Computed properties of Cd2InN (P63/mmc)

Cd2InN was modelled from Mg2InN (P63/mmc; itself a constructed crystal) by replacing Mg by Cd.

How was it computed?
We optimised the atoms and lattice with plane-wave r2SCAN in our DFT code, keeping the symmetry. We then ran the hybrid HSE06 (our DFT code) on the result. For comparison we relaxed it with PBEsol (our DFT code) and the machine-learned potential PET-MAD-S 1.6.

Computing times, on virtual CPUs of a shared AMD EPYC server
Method | k-points | One run
r2SCAN (our DFT code) | 14×14×3 | 49 s on 1 CPU
r2SCAN (VASP) | 14×14×3 | not given
PBEsol (our DFT code) | 14×14×3 | 33 s on 1 CPU
rMS-RPBEl (VASP) | 14×14×3 | not given
r2SCAN+D3(BJ) (our DFT code) | 14×14×3 | 26 s on 1 CPU
HSE06 (our DFT code) | 11×11×3 | 36 s on 8 CPUs
HSE12s (our DFT code) | 11×11×3 | 42 s on 8 CPUs
PET-MAD-S 1.6 | n/a | under 1 s on 1 CPU
One run is the wall time to compute the 8-atom cell from scratch, at fixed geometry with those k-points, plus any analysis of its bands, orbitals and charges, which differs between methods.

HSE06 tends to make a metal's bands too wide and its moments too large, so a GGA is often nearer to measurement. The density of states is a broadened average over interpolated bands, and can be 20% or more from the value at the Fermi level itself.

What does the calculation predict?
Formation energy (eV/atom): r2SCAN gives 0.373, PBEsol gives 0.409, PET-MAD-S 1.6 gives 0.308
Volume per atom (Å³): r2SCAN gives 19.07, PBEsol gives 18.51, PET-MAD-S 1.6 gives 18.54
Density of states at E_F (states/eV per atom): r2SCAN gives 0.41, HSE06 gives 0.33, PBEsol gives 0.46
Highest phonon at Γ (cm⁻¹): PBEsol gives 337, PET-MAD-S 1.6 gives 367

It has no band gap in r2SCAN, and the states at the Fermi level are mainly In p and N p. It has none in HSE06 or HSE12s either. rMS-RPBEl in the program VASP disagrees on the formation energy, giving 0.548 eV/atom.

What is known of its stability?
At 0 K, PBEsol finds a vibration that is very soft or unstable. In r2SCAN it is unstable against its elements.

Where are the atoms?
The crystal is hexagonal (P63/mmc). Its primitive cell in POSCAR format:
Cd2InN
1.0
3.4402 0 0
-1.7201 2.9793 0
0 0 14.8871
N Cd In
2 4 2
Direct
0 0 0
0 0 0.5
0.3333 0.6667 0.5825
0.6667 0.3333 0.4175
0.6667 0.3333 0.0825
0.3333 0.6667 0.9175
0.3333 0.6667 0.25
0.6667 0.3333 0.75